Relaxed structures: amorphous SiO2/HfO2 with an oxide layer of 75% V and 25% Al

Each slab has the added oxide between SiO2 below and HfO2 above. Learned potentials melted, quenched and relaxed it. DFT then relaxed only its middle, for up to 12 steps.

A slab (Al2Hf24O114Si24V6), relaxed in r2SCAN:
170
Lattice="10.5 0 0 0 10.5 0 0 0 30" pbc="T T F"
O 8.393 4.509 5.328
O 8.244 7.063 5.318
O 7.973 9.884 5.403
O 0.347 5.81 5.539
O 7.394 2.097 5.67
O 5.726 4.216 5.803
O 3.001 4.612 5.832
Si 9.213 5.822 5.854
O 9.852 1.128 6.006
Si 7.237 3.66 6.107
Si 8.248 0.815 6.179
O 0.649 3.451 6.25
Si 8.273 8.459 6.16
Si 1.443 4.853 6.343
O 4.195 2.248 6.439
Si 4.308 3.884 6.526
O 9.821 8.393 6.596
Si 0.405 1.994 6.886
O 1.873 1.411 7.137
O 1.326 9.439 7.406
Si 3.43 1.327 7.527
O 9.158 5.789 7.481
O 7.431 8.527 7.575
O 3.8 10.243 7.631
O 7.784 0.582 7.733
O 7.485 3.846 7.72
O 1.698 5.361 7.873
Si 0.031 8.687 7.999
O 4.382 4.26 8.13
O 3.086 7.684 8.194
O 10.147 2.132 8.282
Si 2.68 9.255 8.254
Si 8.338 4.94 8.577
Si 7.905 9.722 8.613
Si 1.965 6.646 8.812
O 0.535 7.417 8.869
O 9.495 9.501 8.943
O 3.798 1.893 8.999
O 7.264 5.773 9.426
Si 4.304 3.344 9.491
O 9.391 4.2 9.6
Si 9.604 2.583 9.727
O 2.558 9.735 9.798
O 7.189 9.858 10.049
O 8.144 2.006 10.117
O 5.752 3.143 10.154
O 2.252 6.241 10.323
O 3.291 3.912 10.638
O 8.411 7.801 10.592
Si 7.21 6.708 10.723
O 5.698 7.414 10.825
O 0.106 1.975 10.882
Si 6.885 2.405 11.028
Si 8.098 9.252 11.305
Si 2.751 5.208 11.45
Si 2.852 9.97 11.36
O 9.338 10.241 11.569
O 3.778 0.725 11.796
O 6.337 1.078 11.798
Si 0.062 0.698 11.903
O 3.533 8.603 11.947
Si 4.626 7.414 12.045
O 1.394 10.284 11.981
O 7.321 3.448 12.197
O 3.966 5.961 12.197
O 7.43 6.049 12.153
O 1.595 4.978 12.587
O 7.494 8.878 12.74
Si 5.038 1.044 12.78
O 10.42 1.252 13.449
Al 7.21 7.243 13.356
O 5.053 2.515 13.494
O 5.412 7.616 13.503
V 6.541 3.489 13.787
O 5.077 10.474 13.96
O 6.03 4.917 14.227
V 1.109 5.429 14.276
O 10.398 6.689 14.584
Al 5.237 8.935 14.658
O 7.823 3.001 14.88
O 7.829 6.955 14.888
V 0.534 0.883 15.041
O 0.426 4.159 15.041
O 2.476 5.989 15.12
O 2.267 1.04 15.211
O 3.779 8.794 15.598
O 0.236 9.85 15.615
Si 9.164 6.751 15.702
O 6.303 8.959 16.067
O 10.372 1.913 16.181
O 5.006 1.607 16.394
Hf 9.002 3.443 16.416
Hf 3.456 0.206 16.492
O 9.08 5.405 16.589
Hf 2.915 7.25 16.696
O 9.1 8.122 16.699
O 8.198 0.216 16.756
V 7.67 9.242 17.03
O 0.903 6.92 17.116
O 4.734 6.283 17.172
O 2.297 9.172 17.417
O 7.268 2.953 17.492
Hf 0.339 9.118 17.659
V 5.728 2.266 17.783
O 2.911 1.101 18.219
O 9.948 3.342 18.323
O 4.738 3.501 18.415
O 0.238 0.339 18.579
V 5.36 6.561 18.734
O 2.695 6.833 18.704
O 5.608 0.769 18.785
O 7.052 6.503 18.846
O 7.503 9.14 18.791
Hf 1.078 2.112 18.96
Hf 0.816 6.009 18.969
O 1.91 4.222 19.08
O 4.862 8.132 19.055
O 10.276 7.935 19.226
Hf 3.834 0.632 20.145
O 7.689 2.038 20.063
Hf 8.959 3.508 20.114
O 9.513 5.596 20.053
Hf 8.46 7.522 20.108
Hf 3.656 3.854 20.176
Hf 7.081 0.193 20.276
O 4.646 5.802 20.265
Hf 3.229 7.769 20.403
O 2.559 9.576 20.436
O 2.492 2.137 20.463
O 0.01 2.415 20.669
O 4.961 2.37 20.725
O 1.609 6.543 20.895
O 8.601 9.515 20.922
O 5.339 9.762 20.951
O 7.178 6.892 21.675
O 9.574 7.67 21.966
O 8.984 3.774 22.14
O 3.838 4.179 22.254
Hf 10.263 9.709 22.328
O 3.855 0.799 22.414
O 6.469 0.797 22.363
O 9.176 0.902 22.392
O 6.366 4.244 22.373
O 3.905 7.649 22.378
O 1.084 4.272 22.597
Hf 0.414 6.268 22.579
Hf 5.345 2.526 22.75
Hf 5.451 6.059 22.78
O 1.156 0.613 22.921
Hf 0.013 2.47 22.857
O 1.177 8.216 23.127
Hf 5.252 9.738 23.092
Hf 8.027 7.48 23.451
O 6.051 8.007 23.581
Hf 7.938 4.172 23.775
O 9.33 5.905 23.787
Hf 7.806 0.859 23.928
Hf 2.632 4.275 23.899
O 8.766 9.38 23.89
Hf 2.872 7.621 24.036
Hf 2.731 0.995 24.06
O 3.978 2.596 24.29
O 6.699 2.611 24.258
O 6.9 5.846 24.277
O 4.057 5.887 24.299
O 1.602 6.03 24.341
O 9.174 2.529 24.409
O 1.501 2.605 24.462
O 3.433 9.576 24.485
O 6.189 10.416 24.667

A slab (Al2Hf24O114Si24V6), relaxed in r2SCAN:
170
Lattice="10.5 0 0 0 10.5 0 0 0 30" pbc="T T F"
O 4.413 2.258 5.44
O 3.94 5.146 5.491
O 2.058 3.404 5.629
O 4.41 7.723 5.745
O 5.436 10.142 5.832
O 2.868 0.084 5.901
O 1.858 6.798 5.9
O 9.622 7.086 5.949
Si 3.628 3.621 5.974
O 0.536 1.276 6.138
O 7.02 7.79 6.106
Si 4.308 0.776 6.189
Si 3.434 6.524 6.226
O 0.703 9.109 6.319
Si 5.616 8.594 6.396
O 10.113 3.799 6.47
Si 0.883 2.815 6.558
O 7.891 5.193 6.579
Si 0.564 7.515 6.577
Si 1.424 10.497 6.638
Si 8.194 6.815 6.7
Si 8.693 3.921 7.243
O 8.135 2.381 7.291
O 3.928 3.719 7.563
O 4.317 1.161 7.781
O 3.536 6.479 7.836
O 5.439 8.671 8.012
O 1.507 2.741 8.075
O 0.491 7.145 8.173
O 1.609 0.13 8.26
O 6.822 0.281 8.309
O 8.406 7.182 8.28
Si 4.563 2.6 8.518
Si 7.302 1.797 8.575
O 6.127 2.892 8.616
O 8.848 4.271 8.804
Si 1.221 1.483 9.062
Si 4.484 6.883 9.056
O 10.133 1.408 9.216
Si 9.74 7.282 9.219
Si 6.03 9.64 9.163
O 5.583 5.91 9.543
O 4.03 2.857 9.983
O 4.765 10.206 10.034
O 7.848 1.712 10.1
O 6.922 8.745 10.122
O 9.782 8.675 10.075
O 3.889 7.831 10.167
O 9.685 6.053 10.325
Si 8.91 4.582 10.392
O 1.843 1.749 10.521
Si 9.384 1.753 10.611
O 7.465 4.524 11.043
Si 2.89 2.853 11.101
O 9.73 3.287 11.059
Si 4.205 9.141 11.149
Al 6.084 5.531 11.262
O 2.283 4.333 11.405
O 9.761 0.492 11.564
Si 9.683 9.354 11.582
Si 6.893 8.398 11.745
O 2.807 9.355 11.869
O 6.872 6.864 12.016
O 4.572 5.335 12.136
O 5.424 8.993 12.21
O 8.248 9.072 12.302
O 0.365 8.674 12.445
O 3.614 2.37 12.463
Si 3.025 5.303 12.528
O 2.312 6.78 12.591
Si 1.905 8.357 12.835
O 1.332 1.707 13.585
V 2.769 2.177 14.015
O 2.755 4.487 13.977
O 2.189 8.788 14.337
O 3.611 0.811 14.646
Al 2.791 9.953 15.403
O 9.189 10.413 15.628
O 3.057 6.676 15.746
O 2.307 2.837 15.827
V 2.48 4.846 15.822
O 5.714 7.185 16.082
O 7.605 2.145 16.245
O 1.59 0.437 16.256
O 8.263 7.451 16.298
O 1.031 5.033 16.497
V 4.129 7.476 16.748
V 8.687 1.151 16.778
O 10.311 2.175 16.849
V 8.929 8.971 16.783
O 3.687 9.198 16.772
O 7.251 4.986 16.892
Si 6.997 6.55 16.892
O 3.67 4.531 16.963
V 1.441 1.899 17.061
O 0.052 8.942 17.144
O 7.519 10.102 17.192
O 4.163 6.746 18.273
O 1.836 3.296 18.543
O 6.741 6.762 18.509
O 1.854 0.824 18.663
O 9.016 0.844 18.69
O 9.046 3.497 18.768
O 9.175 6.006 18.83
O 8.821 8.803 18.781
O 5.439 8.909 18.832
Hf 7.404 4.706 18.939
O 5.408 0.916 18.951
O 5.458 4.002 19.021
Hf 3.532 4.661 19.017
O 1.855 5.903 18.969
O 2.003 8.824 18.964
Hf 0.226 9.785 19.146
Hf 0.195 4.715 19.162
Hf 3.737 9.923 19.172
Hf 7.073 10.007 19.228
Hf 5.503 7.314 20.227
Hf 8.982 2.134 20.334
Hf 8.862 7.287 20.343
Hf 1.907 2.045 20.351
Hf 5.466 2.319 20.355
Hf 2.011 7.325 20.377
O 3.575 3.202 20.48
O 7.279 3.222 20.506
O 0.14 8.384 20.548
O 0.251 3.227 20.611
O 3.788 8.463 20.618
O 0.21 0.638 20.733
O 3.807 5.92 20.719
O 7.164 8.501 20.656
O 3.54 0.652 20.77
O 7.302 0.746 20.796
O 0.18 5.896 20.849
O 7.206 5.899 20.763
O 1.956 1.82 22.445
O 5.458 1.818 22.443
O 8.958 1.818 22.443
O 5.456 7.069 22.447
O 1.957 7.071 22.453
O 8.962 7.067 22.45
O 1.959 4.545 22.645
O 5.458 4.544 22.644
O 8.961 4.543 22.643
O 1.959 9.793 22.642
O 5.46 9.792 22.64
O 8.963 9.791 22.642
Hf 0.21 0.407 22.929
Hf 3.709 0.407 22.928
Hf 7.212 0.406 22.927
Hf 0.209 5.659 22.937
Hf 3.709 5.659 22.936
Hf 7.21 5.656 22.934
Hf 1.958 3.071 24.031
Hf 5.458 3.069 24.029
Hf 8.959 3.069 24.029
Hf 1.959 8.323 24.035
Hf 5.46 8.322 24.032
Hf 8.961 8.321 24.033
O 0.206 1.775 24.402
O 3.711 1.776 24.399
O 7.209 1.777 24.397
O 0.207 7.026 24.411
O 3.715 7.028 24.407
O 7.207 7.028 24.402
O 0.209 4.216 24.459
O 3.708 4.217 24.459
O 7.209 4.217 24.457
O 0.212 9.468 24.458
O 3.709 9.469 24.455
O 7.211 9.469 24.454

A slab (Al2Hf24O114Si24V6), relaxed in r2SCAN:
170
Lattice="10.5 0 0 0 10.5 0 0 0 30" pbc="T T F"
O 0.461 9.756 5.364
O 0.655 1.933 5.47
O 9.621 7.134 5.56
O 3.019 0.403 5.797
O 9.746 4.379 5.864
Si 1.363 0.512 5.974
O 8.379 9.39 6.048
Si 9.87 8.713 6.058
Si 10.28 2.947 6.455
Si 9.252 5.818 6.508
O 5.738 10.232 6.477
O 7.651 5.815 6.913
O 3.642 8.702 6.915
Si 4.124 10.233 6.855
O 8.962 2.128 6.993
O 4.944 6.432 6.991
Si 7.14 9.61 7.105
O 2.16 6.698 7.454
O 0.056 8.493 7.511
O 1.25 0.537 7.59
Si 3.674 7.267 7.626
Si 6.43 6.566 7.705
O 0.745 3.134 7.77
O 6.796 8.162 7.769
O 10.139 5.967 7.864
Si 0.728 7.141 8.106
O 7.773 0.113 8.218
O 4.055 0.388 8.348
Si 8.644 1.46 8.445
Si 0.999 1.764 8.627
O 7.564 2.368 9.235
O 6.143 5.999 9.227
O 3.961 7.389 9.221
O 10.04 1.379 9.288
O 2.272 1.957 9.58
Si 3.697 1.171 9.695
O 0.709 7.069 9.748
O 4.922 2.175 9.976
Si 5.347 7.175 10.116
Si 6.485 2.103 10.406
O 6.329 8.473 10.437
O 3.536 0.077 10.851
O 6.735 0.613 11.048
O 6.703 3.426 11.315
Si 0.608 6.476 11.277
O 0.951 9.895 11.282
Si 7.065 9.567 11.437
O 4.765 6.659 11.522
O 2.144 6.091 11.618
O 8.693 9.452 11.558
O 10.273 5.149 11.796
Si 2.476 9.987 11.905
O 10.471 7.649 12.187
Si 10.211 9.253 12.175
Si 3.341 6.933 12.265
O 2.999 8.494 12.257
Si 6.724 3.898 12.838
O 6.372 9.216 12.887
Si 9.711 4.55 13.217
O 8.072 4.711 13.201
O 2.511 0.345 13.26
O 5.465 4.746 13.338
O 6.486 2.424 13.55
O 9.957 2.981 13.489
O 10.431 9.866 13.653
O 3.52 6.439 13.792
Si 4.806 5.721 14.447
O 10.386 5.341 14.505
V 6.359 8.562 14.521
Al 1.37 10.469 14.468
O 5.914 6.881 14.772
Al 9.667 2.023 14.89
O 8.162 1.093 15.035
O 7.817 8.646 15.072
V 6.67 1.981 15.191
O 0.579 1.16 15.49
O 5.238 9.572 15.55
O 4.361 4.905 15.747
O 0.315 7.651 15.745
O 7.274 3.429 15.779
O 5.022 1.954 15.855
Si 0.1 6.073 15.926
O 2.185 9.648 15.888
O 9.807 2.966 16.47
V 3.844 9.259 16.572
O 9.078 5.974 16.716
O 3.819 7.683 16.66
O 2.273 2.795 16.766
Hf 4.327 3.421 17.022
O 9.121 9.798 16.957
O 1.161 5.563 17.063
Hf 0.457 9.047 17.099
V 0.823 2.129 17.211
O 6.903 1.117 17.339
Hf 8.016 3.068 17.676
Si 8.175 0.165 17.878
O 6.108 4.244 17.938
O 1.056 0.507 17.978
O 4.117 9.854 18.245
O 9.111 1.379 18.417
V 8.939 6.276 18.395
O 9.57 7.852 18.403
O 3.613 4.642 18.646
O 1.486 8.089 18.565
O 4.144 2.12 18.742
O 9.026 4.407 18.711
O 0.618 2.851 18.846
O 7.233 6.775 18.836
Hf 2.015 6.016 18.866
O 7.241 9.859 18.982
Hf 5.379 5.82 19.134
O 3.824 7.088 19.103
Hf 5.536 0.723 19.247
O 7.089 2.411 19.499
O 10.48 6.007 19.622
Hf 0.34 0.873 19.95
O 9.633 9.832 20.156
Hf 3.406 8.724 20.302
Hf 3.45 3.186 20.377
Hf 10.351 3.959 20.431
O 1.85 4.538 20.43
Hf 0.187 8.166 20.366
Hf 7.135 8.367 20.436
O 5.261 9.681 20.546
O 1.739 9.804 20.483
O 5.35 4.449 20.64
V 6.838 3.5 20.785
O 8.131 4.516 20.814
O 1.966 1.919 20.913
O 9.447 2.114 20.89
O 5.658 7.085 20.856
O 2.004 7.215 20.919
O 5.282 1.92 20.99
O 8.816 7.391 20.982
O 0.168 3.179 22.564
O 3.665 3.18 22.561
O 7.167 3.181 22.561
O 0.17 8.431 22.557
O 3.668 8.43 22.559
O 7.17 8.431 22.558
O 0.167 0.652 22.758
O 3.667 0.653 22.754
O 7.169 0.655 22.756
O 0.164 5.903 22.758
O 3.668 5.903 22.757
O 7.165 5.903 22.756
Hf 1.917 1.767 23.045
Hf 5.418 1.768 23.043
Hf 8.919 1.768 23.047
Hf 1.916 7.017 23.041
Hf 5.417 7.019 23.043
Hf 8.915 7.017 23.044
Hf 0.166 4.431 24.148
Hf 3.666 4.431 24.146
Hf 7.164 4.431 24.146
Hf 0.167 9.678 24.145
Hf 3.667 9.681 24.143
Hf 7.168 9.682 24.143
O 1.917 3.135 24.518
O 5.416 3.135 24.516
O 8.918 3.136 24.518
O 1.916 8.385 24.513
O 5.419 8.387 24.514
O 8.917 8.386 24.515
O 1.918 0.326 24.571
O 5.416 0.327 24.568
O 8.916 0.328 24.573
O 1.916 5.576 24.569
O 5.416 5.577 24.57
O 8.913 5.577 24.572

A slab (Al2Hf24O114Si24V6), relaxed in r2SCAN:
170
Lattice="10.5 0 0 0 10.5 0 0 0 30" pbc="T T F"
O 3.448 8.718 5.355
O 0.634 7.739 5.51
O 6.03 9.548 5.484
O 8.596 8.468 5.843
O 4.009 0.845 5.951
O 7.993 0.663 6.116
Si 2.166 7.961 6.081
Si 4.506 9.771 6.066
O 9.42 3.087 6.235
O 9.349 5.873 6.326
O 2.666 6.396 6.307
Si 7.485 9.611 6.257
O 3.148 3.468 6.418
Si 9.773 7.464 6.399
O 10.472 0.589 6.501
Si 9.185 1.55 6.794
Si 3.411 1.947 7.014
Si 9.834 4.478 7.04
Si 2.521 4.906 7.015
O 0.948 4.583 7.189
O 1.863 9.152 7.195
Si 1.078 0.036 7.556
O 2.069 1.305 7.672
O 4.611 9.432 7.664
O 7.209 9.273 7.82
O 10.144 7.732 7.976
O 4.399 2.02 8.311
O 8.902 1.745 8.394
O 3.348 5.159 8.372
O 9.188 4.302 8.528
Si 5.838 8.989 8.618
O 0.243 10.16 8.896
O 5.655 7.423 9.007
Si 10.321 8.638 9.307
Si 9.215 2.972 9.452
O 5.873 3.573 9.619
Si 4.653 2.555 9.793
Si 3.171 4.94 9.97
O 5.878 9.754 10.027
O 8.928 8.563 10.141
O 0.137 3.004 10.287
O 3.353 3.371 10.307
O 0.998 8.151 10.349
O 7.022 5.682 10.376
Si 5.703 6.616 10.402
O 8.15 3.145 10.636
O 1.682 5.183 10.569
O 4.284 5.868 10.658
Si 6.862 4.12 10.783
O 4.963 1.501 10.95
Si 0.664 4.16 11.305
O 5.835 7.66 11.626
Si 6.027 9.25 11.563
Si 8.786 8.747 11.757
O 9.957 5.078 11.896
Si 1.002 8.54 11.934
O 7.511 9.633 12.095
O 6.262 4.102 12.238
O 10.169 9.435 12.232
O 2.218 9.458 12.416
Si 4.84 1.084 12.499
O 8.72 7.301 12.515
O 4.983 9.97 12.521
O 1.311 3.527 12.673
O 0.854 7.162 12.795
Si 9.952 6.341 12.902
O 3.32 1.309 12.996
Si 2.312 0.157 13.495
O 5.868 1.752 13.47
O 0.955 1.066 13.677
Al 6.156 3.404 13.803
Si 1.096 2.629 13.976
O 4.467 4.35 14.127
O 7.976 3.967 14.159
O 9.821 5.825 14.47
O 10.267 2.995 14.864
O 2.603 10.088 14.957
O 2.192 3.047 15.192
V 9.166 4.354 15.18
V 3.429 4.42 15.375
O 2.571 5.864 15.411
O 6.225 3.142 15.633
O 6.481 5.819 15.949
O 6.092 9.582 15.893
O 0.549 8.355 16.068
Hf 1.631 9.91 16.608
V 6.419 4.402 16.705
O 0.488 4.673 16.695
O 0.654 1.283 16.808
O 8.429 4.185 16.804
O 4.374 4.421 16.854
Hf 1.365 6.784 16.867
V 0.992 3.037 17.012
O 7.933 0.681 17.167
V 6.896 9.73 17.235
O 2.679 8.382 17.445
O 8.047 8.447 17.366
O 3.404 0.605 17.552
O 2.332 3.275 17.926
O 6.471 4.168 18.533
O 2.611 6.1 18.498
O 0.138 6.742 18.516
Hf 9.242 0.859 18.634
O 10.352 2.86 18.571
O 5.62 9.503 18.632
O 0.218 9.761 18.596
O 5.099 6.327 18.836
Hf 3.959 4.565 18.926
O 8.177 6.186 18.95
O 4.614 2.532 19.018
Hf 3.922 7.966 19.041
V 3.939 0.842 19.079
Hf 8.743 4.276 19.075
Hf 8.998 8.068 19.108
O 8.065 2.31 19.462
O 8.117 10.071 19.622
O 3.288 9.823 19.77
O 2.468 1.427 19.974
Hf 1.232 6.202 20.158
Hf 1.106 2.815 20.276
Hf 6.293 2.793 20.251
O 2.375 4.412 20.322
Hf 6.562 6.188 20.264
Hf 1.31 9.701 20.317
O 2.372 7.812 20.404
Al 6.448 9.51 20.417
O 7.528 7.961 20.509
O 5.512 0.799 20.576
O 10.293 4.548 20.569
O 10.482 0.993 20.659
O 7.608 4.444 20.739
O 5.05 4.503 20.72
O 10.404 8.08 20.716
O 5.12 8.077 20.756
O 1.038 2.743 22.357
O 6.288 2.733 22.358
O 1.04 6.231 22.352
O 6.289 6.235 22.355
O 1.04 9.734 22.356
O 6.29 9.729 22.357
O 9.011 2.737 22.548
O 3.764 6.232 22.548
O 9.014 6.235 22.545
O 3.764 9.731 22.548
O 3.763 2.732 22.55
O 9.016 9.738 22.55
Hf 4.879 0.982 22.841
Hf 10.128 0.988 22.84
Hf 4.879 4.484 22.84
Hf 10.131 4.486 22.838
Hf 4.882 7.982 22.841
Hf 10.131 7.984 22.836
Hf 2.294 2.734 23.939
Hf 7.544 2.734 23.941
Hf 2.295 6.232 23.936
Hf 7.547 6.233 23.938
Hf 2.296 9.731 23.938
Hf 7.546 9.732 23.939
O 1.002 0.989 24.31
O 6.251 0.983 24.311
O 1.003 4.49 24.314
O 6.254 4.487 24.311
O 1.004 7.983 24.308
O 6.254 7.984 24.314
O 3.442 0.981 24.363
O 8.692 0.985 24.366
O 3.444 4.482 24.364
O 8.695 4.484 24.364
O 3.444 7.982 24.364
O 8.696 7.983 24.36

A slab (Al2Hf24O114Si24V6), relaxed in r2SCAN:
170
Lattice="10.5 0 0 0 10.5 0 0 0 30" pbc="T T F"
O 6.463 9.793 5.435
O 0.962 0.732 5.489
O 8.982 10.395 5.496
O 3.79 0.089 5.717
O 9.45 2.54 5.737
O 8.366 7.775 5.673
O 7.145 3.904 5.816
O 9.337 5.275 6.046
Si 7.912 9.303 6.014
Si 9.97 1.032 6.096
O 4.889 5.607 6.119
O 4.597 8.189 6.163
Si 5.062 9.721 6.273
Si 2.286 0.317 6.353
O 4.737 3.018 6.359
Si 8.681 3.822 6.384
Si 5.747 4.28 6.551
Si 9.066 6.73 6.728
Si 4.341 6.861 7.024
O 0.046 7.358 7.058
O 1.889 9.407 7.064
O 2.49 1.681 7.226
O 2.732 6.909 7.37
Si 3.699 2.698 7.549
Si 1.471 7.931 7.622
O 7.829 9.237 7.648
O 9.979 0.842 7.712
O 5.452 10.163 7.812
O 8.748 3.639 8.004
O 8.011 6.479 7.988
O 3.157 4.156 8.089
O 6.177 4.528 8.102
O 5.326 6.929 8.334
O 0.675 4.201 8.728
Si 6.609 5.971 8.708
Si 6.807 9.943 8.703
O 4.516 2.015 8.768
O 7.733 0.704 9.189
Si 9.369 0.776 9.218
O 1.283 8.144 9.2
Si 9.733 3.692 9.284
Si 2.146 4.192 9.341
O 9.763 2.195 9.922
O 9.982 9.975 9.999
O 6.349 9.207 10.054
O 2.427 2.81 10.161
Si 4.003 2.388 10.261
O 2.408 5.431 10.328
O 6.841 6.041 10.294
O 9.318 4.789 10.407
Si 0.393 8.688 10.424
O 4.86 3.693 10.724
O 10.004 7.401 10.905
O 4.105 1.264 11.409
Si 9.773 5.906 11.499
O 4.147 8.95 11.541
O 1.452 9.124 11.569
Si 5.756 9.155 11.563
Si 6.864 6.336 11.88
Si 2.244 5.497 11.95
O 0.63 5.343 12.217
O 6.461 7.855 12.219
Si 4.857 4.091 12.304
Si 2.779 8.546 12.309
O 6.085 0.022 12.412
O 2.714 6.945 12.405
O 8.41 6.079 12.472
O 5.835 5.328 12.594
O 3.286 4.442 12.652
Si 5.026 1.22 12.763
O 5.493 2.768 13.025
O 8.966 8.528 13.71
O 2.782 9.049 13.832
O 4.252 0.879 14.136
Al 8.6 6.976 14.607
O 10.051 5.961 14.715
O 6.901 6.844 15.004
V 9.284 9.374 15.157
O 0.402 10.046 15.302
O 8.175 0.091 15.596
Hf 2.09 9.175 15.608
O 1.964 4.817 15.688
V 4.309 1.239 15.878
O 4.42 6.174 15.864
V 0.697 5.847 15.994
O 3.823 2.812 16.216
O 1.444 7.429 16.231
O 9.079 8.057 16.151
O 9.004 2.744 16.41
O 5.844 1.042 16.457
V 5.955 6.536 16.475
O 3.272 10.484 16.509
O 7.53 5.234 16.683
Hf 3.545 4.696 17.233
O 10.23 5.105 17.23
Hf 7.927 1.142 17.28
V 8.377 3.983 17.376
O 5.953 7.993 17.371
O 7.039 2.882 17.909
O 5.364 5.368 17.919
O 2.245 5.665 18.343
O 6.838 0.329 18.826
O 9.357 0.916 18.763
O 3.839 3.343 18.875
O 4.336 0.237 19.131
O 1.452 0.485 19.084
O 9.011 4.059 19.078
O 9.939 7.092 19.138
O 1.073 3.287 19.197
Hf 0.291 5.356 19.279
Hf 5.529 9.056 19.26
Hf 5.565 2.062 19.461
O 4.615 7.234 19.482
V 0.552 1.733 19.72
Al 5.522 5.628 19.723
O 6.059 3.941 20.014
O 7.259 8.853 20.222
O 7.148 6.025 20.357
Hf 8.357 0.235 20.485
O 2.042 8.782 20.506
Hf 2.952 0.053 20.62
Hf 2.872 3.651 20.635
Hf 8.679 7.382 20.606
O 7.229 1.956 20.745
Hf 7.89 4.009 20.75
Hf 2.971 7.087 20.665
O 1.735 5.436 20.806
O 9.802 1.785 21.052
O 1.831 1.859 21.054
O 4.362 2.02 21.097
O 4.283 5.343 21.069
O 9.571 5.423 21.114
O 4.529 9.148 21.111
O 9.596 9.149 21.128
O 3.23 0.231 22.745
O 8.483 0.237 22.731
O 8.483 3.733 22.732
O 3.233 7.219 22.745
O 8.485 7.231 22.729
O 3.231 3.721 22.752
O 0.508 0.233 22.941
O 5.754 0.233 22.929
O 0.509 3.731 22.944
O 5.756 3.731 22.935
O 0.511 7.234 22.936
O 5.757 7.229 22.925
Hf 4.636 1.981 23.231
Hf 9.892 1.983 23.223
Hf 4.638 5.479 23.23
Hf 9.894 5.483 23.219
Hf 4.64 8.979 23.222
Hf 9.895 8.983 23.22
Hf 1.976 0.229 24.332
Hf 7.224 0.233 24.314
Hf 1.974 3.728 24.336
Hf 7.228 3.733 24.316
Hf 1.976 7.228 24.33
Hf 7.227 7.232 24.311
O 3.267 1.973 24.709
O 8.514 1.987 24.688
O 3.266 5.477 24.704
O 8.515 5.487 24.683
O 3.267 8.974 24.693
O 6.076 8.983 24.744
O 8.514 8.983 24.681
O 0.824 1.98 24.76
O 6.075 1.983 24.75
O 0.823 5.483 24.756
O 6.076 5.486 24.75
O 0.825 8.981 24.758
